Relaxed point defects in SiO2 (P3221)

Each is one defect in a periodic cell, named by the atoms that it adds and removes. Nearby atoms may have rearranged, and its site needn't be the most stable one. Unless it was free, the lattice is the bulk crystal's, which may come from another functional.

Cu in place of one Si atom (CuO48Si23, charge +1), loosely relaxed in HSE06:
72
Lattice="-4.9231 -8.527 0 -9.8461 0 0 0 0 -10.8369" pbc="T T T"
Si -8.529 -6.273 -10.819
Si -3.633 -6.239 -10.834
O -12.015 -6.012 -10.177
O -9.507 -1.829 -10.174
O -4.626 -1.752 -10.201
O -7.106 -5.993 -10.131
O -9.566 -6.792 -9.677
O -7.046 -2.642 -9.739
O -2.15 -2.482 -9.691
O -4.627 -6.679 -9.647
Si -8.5 -2.479 -9.105
Si -11.018 -6.554 -9.041
Si -6.075 -6.449 -8.983
Si -3.601 -2.225 -9.049
O -11.607 -8.076 -8.631
O -9.104 -3.825 -8.464
O -4.098 -3.6 -8.374
O -6.553 -7.833 -8.326
O -3.528 -1.085 -7.915
O -10.948 -5.557 -7.784
O -5.999 -5.31 -7.834
O -8.406 -1.466 -7.809
Cu -12.607 -8.521 -7.23
Si -7.507 -8.513 -7.222
Si -10.008 -4.358 -7.219
Si -5.07 -4.152 -7.222
O -13.37 -7.096 -6.604
O -10.912 -3.172 -6.623
O -5.985 -2.945 -6.641
O -8.463 -7.42 -6.532
O -9.047 -4.913 -6.06
O -1.633 -0.659 -6.111
O -4.178 -4.712 -5.984
O -6.638 -0.417 -5.848
Si -10.998 -2.046 -5.463
Si -8.536 -6.287 -5.392
Si -6.084 -1.939 -5.397
Si -3.592 -6.056 -5.328
O -7.081 -6.029 -4.759
O -9.556 -1.811 -4.79
O -11.98 -5.905 -4.705
O -4.649 -1.679 -4.73
O -4.601 -6.692 -4.254
O -7.098 -2.487 -4.28
O -2.191 -2.519 -4.327
O -9.55 -6.765 -4.234
Si -10.988 -6.506 -3.568
Si -6.073 -6.509 -3.601
Si -8.556 -2.264 -3.612
Si -3.602 -2.239 -3.616
O -11.555 -7.88 -2.952
O -6.558 -7.899 -2.96
O -4.126 -3.64 -3.019
O -9.038 -3.645 -2.946
O -8.486 -1.125 -2.473
O -10.9 -5.416 -2.391
O -5.997 -5.39 -2.447
O -3.47 -1.156 -2.433
Si -12.484 -8.522 -1.795
Si -7.476 -8.524 -1.789
Si -9.967 -4.262 -1.78
Si -5.046 -4.246 -1.839
O -10.904 -3.114 -1.158
O -5.963 -3.077 -1.232
O -13.41 -7.387 -1.125
O -8.419 -7.392 -1.134
O -4.115 -4.863 -0.673
O -9.045 -4.884 -0.61
O -6.647 -0.639 -0.628
O -1.604 -0.602 -0.632
Si -10.975 -2 0.001
Si -6.061 -2.014 -0.031

Cu in place of one Si atom (CuO48Si23, atomic moments summing to 2.8 μB), loosely relaxed in HSE06:
72
Lattice="-4.9231 -8.527 0 -9.8461 0 0 0 0 -10.8369" pbc="T T T"
Si -3.612 -6.257 -10.83
Si -6.109 -2.02 -10.83
O -11.991 -6.017 -10.21
O -7.076 -5.986 -10.171
O -9.554 -1.77 -10.171
O -4.657 -1.774 -10.185
O -9.522 -6.771 -9.715
O -4.619 -6.706 -9.656
O -7.114 -2.517 -9.666
O -2.183 -2.508 -9.72
Si -10.983 -6.569 -9.08
Si -6.067 -6.461 -9.003
Si -8.579 -2.354 -9.03
Si -3.619 -2.243 -9.047
O -11.452 -8.05 -8.592
O -9.131 -3.76 -8.462
O -4.112 -3.609 -8.354
O -6.568 -7.839 -8.346
O -6.013 -5.319 -7.859
O -3.515 -1.1 -7.921
O -10.933 -5.534 -7.843
O -8.6 -1.398 -7.708
Si -7.499 -8.525 -7.225
Si -10.017 -4.35 -7.241
Si -5.088 -4.174 -7.205
Cu -7.578 -0.002 -7.229
O -13.515 -7.124 -6.75
O -10.942 -3.204 -6.591
O -6.003 -2.986 -6.611
O -8.439 -7.424 -6.531
O -9.045 -4.919 -6.091
O -1.648 -0.685 -6.103
O -4.207 -4.766 -5.981
O -6.543 -0.474 -5.848
Si -8.543 -6.284 -5.402
Si -3.653 -6.176 -5.423
Si -10.993 -2.063 -5.446
Si -6.061 -1.954 -5.37
O -12.036 -6.016 -4.783
O -9.542 -1.824 -4.797
O -7.106 -6.018 -4.732
O -4.602 -1.751 -4.731
O -9.579 -6.758 -4.264
O -4.632 -6.762 -4.286
O -2.156 -2.537 -4.277
O -7.07 -2.519 -4.246
Si -11.03 -6.51 -3.618
Si -6.072 -6.527 -3.607
Si -8.535 -2.273 -3.623
Si -3.587 -2.271 -3.595
O -6.564 -7.921 -2.977
O -9.036 -3.651 -2.966
O -11.548 -7.875 -2.945
O -4.133 -3.637 -2.948
O -10.943 -5.378 -2.471
O -8.489 -1.128 -2.486
O -5.978 -5.423 -2.437
O -3.488 -1.157 -2.433
Si -7.49 -8.525 -1.805
Si -9.988 -4.261 -1.819
Si -5.064 -4.267 -1.794
Si -7.561 -0.001 -1.806
O -8.408 -7.366 -1.175
O -10.904 -3.105 -1.177
O -13.415 -7.401 -1.13
O -6.021 -3.151 -1.141
O -9.058 -4.887 -0.662
O -6.633 -0.655 -0.661
O -4.115 -4.876 -0.645
O -1.64 -0.604 -0.635
Si -8.508 -6.251 -0.015
Si -10.996 -2 -0.009

Cu in place of one Si atom (CuO48Si23, charge -1, atomic moments summing to 1.9 μB), relaxed in HSE06:
72
Lattice="-4.9231 -8.527 0 -9.8461 0 0 0 0 -10.8369" pbc="T T T"
Si -8.527 -6.279 -10.809
Si -13.439 -6.244 -10.82
Si -6.126 -2.039 -10.82
O -11.982 -6.012 -10.19
O -9.536 -1.834 -10.172
O -4.672 -1.783 -10.181
O -7.109 -5.977 -10.111
O -9.558 -6.832 -9.713
O -4.637 -6.645 -9.666
O -7.125 -2.621 -9.706
O -2.193 -2.511 -9.739
Si -3.619 -2.237 -9.051
Si -11.029 -6.678 -9.046
Si -6.058 -6.41 -8.963
Si -8.573 -2.441 -9.007
O -11.558 -8.125 -8.63
O -9.166 -3.89 -8.561
O -6.53 -7.801 -8.31
O -4.089 -3.592 -8.326
O -3.486 -1.071 -7.955
O -10.927 -5.63 -7.81
O -6.003 -5.265 -7.825
O -8.562 -1.537 -7.712
Si -10.011 -4.416 -7.289
Si -5.084 -4.111 -7.162
Cu -7.738 0 -7.227
Si -2.544 0.001 -7.225
O -13.495 -6.998 -6.736
O -10.928 -3.26 -6.628
O -5.999 -2.898 -6.639
O -8.408 -7.454 -6.495
O -9.015 -4.935 -6.125
O -1.61 -0.727 -6.138
O -4.238 -4.64 -5.892
O -6.629 -0.401 -5.827
Si -10.984 -2.118 -5.487
Si -8.542 -6.288 -5.399
Si -3.651 -6.09 -5.444
Si -6.103 -1.848 -5.405
O -9.561 -1.884 -4.786
O -7.115 -6.015 -4.71
O -12.047 -5.915 -4.749
O -4.634 -1.693 -4.732
O -9.592 -6.743 -4.268
O -4.613 -6.69 -4.274
O -2.186 -2.552 -4.335
O -7.06 -2.512 -4.264
Si -11.047 -6.488 -3.63
Si -6.052 -6.501 -3.602
Si -8.516 -2.281 -3.631
Si -3.603 -2.248 -3.637
O -6.529 -7.901 -2.965
O -4.137 -3.61 -2.967
O -11.562 -7.843 -2.932
O -8.989 -3.654 -2.931
O -10.921 -5.377 -2.464
O -8.495 -1.111 -2.513
O -3.444 -1.148 -2.46
O -5.98 -5.405 -2.423
Si -12.491 -8.526 -1.807
Si -9.965 -4.271 -1.807
Si -5.043 -4.254 -1.806
Si -2.531 0 -1.804
O -10.899 -3.119 -1.187
O -5.996 -3.144 -1.153
O -13.418 -7.411 -1.104
O -8.37 -7.381 -1.146
O -4.07 -4.87 -0.679
O -6.645 -0.683 -0.677
O -9.062 -4.919 -0.644
O -1.603 -0.623 -0.643
Si -10.974 -2.024 -0.007

Cu in place of one Si atom (CuO48Si23, charge -2, atomic moments summing to 1 μB), loosely relaxed in HSE06:
72
Lattice="-4.9231 -8.527 0 -9.8461 0 0 0 0 -10.8369" pbc="T T T"
Si -8.514 -6.286 -10.793
Si -13.414 -6.227 -10.822
Si -10.961 -2.034 -10.826
Si -6.144 -2.042 -10.806
O -11.948 -5.928 -10.25
O -4.681 -1.786 -10.178
O -7.1 -5.974 -10.089
O -9.535 -1.837 -10.142
O -9.557 -6.844 -9.727
O -4.624 -6.592 -9.669
O -7.142 -2.643 -9.71
O -2.206 -2.51 -9.742
Si -11.068 -6.722 -9.101
Si -8.577 -2.46 -8.963
Si -3.628 -2.228 -9.046
Si -6.032 -6.373 -8.938
O -11.681 -8.12 -8.798
O -9.184 -3.942 -8.615
O -6.497 -7.772 -8.291
O -4.098 -3.563 -8.294
O -3.462 -1.046 -7.975
O -10.926 -5.676 -7.846
O -6.009 -5.221 -7.807
O -8.572 -1.651 -7.634
Si -10.021 -4.458 -7.335
Cu -7.83 -0.001 -7.225
Si -2.51 0.001 -7.226
Si -5.095 -4.069 -7.117
O -13.506 -6.883 -6.811
O -10.934 -3.303 -6.647
O -6 -2.852 -6.601
O -8.383 -7.477 -6.478
O -9.024 -4.964 -6.159
O -1.578 -0.756 -6.158
O -4.257 -4.586 -5.837
O -6.75 -0.404 -5.653
Si -3.656 -6.069 -5.485
Si -10.957 -2.155 -5.512
Si -8.549 -6.296 -5.405
Si -6.141 -1.804 -5.349
O -9.547 -1.938 -4.786
O -7.128 -6.015 -4.706
O -12.064 -5.891 -4.744
O -4.63 -1.685 -4.72
O -2.174 -2.555 -4.356
O -9.602 -6.739 -4.273
O -4.612 -6.686 -4.301
O -7.024 -2.597 -4.202
Si -3.588 -2.242 -3.652
Si -11.064 -6.484 -3.644
Si -6.039 -6.49 -3.619
Si -8.49 -2.299 -3.631
O -6.5 -7.887 -2.96
O -4.114 -3.591 -2.954
O -11.562 -7.819 -2.905
O -8.986 -3.654 -2.91
O -10.919 -5.37 -2.477
O -8.5 -1.104 -2.532
O -3.406 -1.141 -2.473
O -5.97 -5.388 -2.447
Si -12.499 -8.526 -1.808
Si -9.96 -4.284 -1.798
Si -5.038 -4.241 -1.814
Si -2.498 0 -1.804
O -10.889 -3.136 -1.162
O -13.422 -7.418 -1.087
O -8.331 -7.389 -1.133
O -5.995 -3.151 -1.141
O -9.041 -4.939 -0.657
O -4.067 -4.87 -0.701
O -6.646 -0.708 -0.707
O -1.574 -0.638 -0.649

Cu in place of one Si atom (CuO48Si23, charge -3), loosely relaxed in HSE06:
72
Lattice="-4.9231 -8.527 0 -9.8461 0 0 0 0 -10.8369" pbc="T T T"
Si -13.385 -6.266 -10.788
Si -8.472 -6.24 -10.812
Si -6.155 -2.014 -10.718
O -11.908 -6.09 -10.204
O -7.029 -5.92 -10.166
O -9.537 -1.902 -10.213
O -4.658 -1.778 -10.163
O -2.21 -2.579 -9.763
O -9.435 -6.724 -9.658
O -4.606 -6.548 -9.631
O -7.168 -2.565 -9.613
Si -10.961 -6.829 -9.053
Si -3.611 -2.238 -9.038
O -11.26 -8.35 -8.867
Si -6.033 -6.337 -8.941
Si -8.644 -2.393 -8.903
O -9.191 -3.93 -8.593
O -6.542 -7.74 -8.347
O -4.104 -3.559 -8.276
O -3.404 -1.058 -7.98
O -10.909 -5.734 -7.817
O -6.064 -5.169 -7.828
O -8.816 -1.536 -7.633
Cu -12.664 -8.224 -7.542
Si -10.021 -4.485 -7.328
Si -7.39 -8.524 -7.235
Si -5.131 -4.045 -7.109
O -4.075 -7.026 -6.731
O -10.965 -3.364 -6.62
O -6.02 -2.811 -6.613
O -8.313 -7.474 -6.456
O -9.006 -4.975 -6.151
O -1.576 -0.777 -6.159
O -4.297 -4.608 -5.846
O -6.596 -0.272 -5.662
Si -3.777 -6.141 -5.497
Si -10.944 -2.174 -5.527
Si -8.542 -6.307 -5.39
Si -6.102 -1.705 -5.387
O -12.121 -5.98 -4.858
O -9.533 -1.963 -4.812
O -4.569 -1.729 -4.77
O -7.165 -5.991 -4.613
O -9.632 -6.778 -4.311
O -2.142 -2.567 -4.332
O -4.623 -6.609 -4.162
O -6.991 -2.501 -4.219
Si -11.115 -6.512 -3.735
Si -8.468 -2.271 -3.662
Si -3.577 -2.265 -3.657
Si -6.069 -6.46 -3.53
O -6.509 -7.883 -2.912
O -11.592 -7.778 -2.871
O -8.938 -3.631 -2.924
O -4.152 -3.579 -2.918
O -10.93 -5.322 -2.632
O -8.531 -1.077 -2.561
O -3.42 -1.146 -2.483
O -6.012 -5.372 -2.339
Si -9.971 -4.283 -1.88
Si -7.595 -0.008 -1.804
Si -2.524 -0.016 -1.784
Si -5.025 -4.243 -1.741
O -10.923 -3.155 -1.229
O -8.348 -7.397 -1.113
O -13.456 -7.473 -1.035
O -5.969 -3.192 -0.997
O -9.073 -4.956 -0.732
O -3.973 -4.905 -0.712
O -6.647 -0.749 -0.745
O -1.617 -0.672 -0.629
Si -10.975 -2.084 -0.016
